Crystal record: Sc3AgZn3Si2 (P-62m)

This crystal was modelled from Sc3PtZn3Si2 (P-62m; itself a constructed crystal) by replacing Pt by Ag.

How was it computed?
The DFT code relaxed the cell in r2SCAN, with the DFT code's soft PAW datasets, plane waves to 500 eV, Gaussian smearing of 0.1 eV. A copy was also relaxed with PBEsol and the machine-learned potential PET-MAD-S 1.6.

Computing times, on virtual CPUs of a shared Intel Xeon server
Method | k-points | One run
r2SCAN | 6×6×8 | 87 s on 1 CPU
PBEsol | 6×6×8 | 64 s on 1 CPU
r2SCAN+SOC | 6×6×8 | 3.3 min on 1 CPU
HSE06 | 6×6×8 | 2.1 min on 6 CPUs
PET-MAD-S 1.6 | n/a | under 1 s on 1 CPU
One run is the wall time to compute the 9-atom cell from scratch, at fixed geometry with those k-points, plus any analysis of its bands, orbitals and charges, which differs between methods.

The resistivity is only the part that phonons cause in a perfect, ordered crystal, by the Boltzmann equation with harmonic phonons and no thermal expansion. In tests, half of 74 compounds measured 1.1 to 2 times r2SCAN's value, or 1.2 to 2.1 times PBEsol's, in part from their defects. A quarter measured more, carbides often several times as much, and a few about a third less than was computed. The mean over directions is the inverse of the mean conductivity, and is near a polycrystal's value.

What does the calculation predict?
Property | Method and value
Formation energy (eV/atom) | r2SCAN gives −0.604, PBEsol gives −0.609, PET-MAD-S 1.6 gives −0.610
Volume per atom (Å³) | r2SCAN gives 16.92, PBEsol gives 16.53, PET-MAD-S 1.6 gives 16.90
Resistivity from phonons at 300 K (mean over directions), in μΩ cm | r2SCAN gives 24.0, PBEsol gives 23.2
Bulk modulus (GPa) | PBEsol gives 108, PET-MAD-S 1.6 gives 94

It has no band gap in r2SCAN, and the states at the Fermi level are mainly Sc d. It has none in HSE06 either.

What is known of its stability?
At 0 K, r2SCAN finds no imaginary vibration in a supercell of 108 atoms.

Where are the atoms?
The crystal is hexagonal, P-62m (No. 189), with a = 6.517 Å, c = 4.141 Å. Its sites are Si 2d (1/3, 2/3, 1/2); Sc 3f (0, 0.4346, 0); Zn 3g (0, 0.7520, 1/2); Ag 1a (0, 0, 0).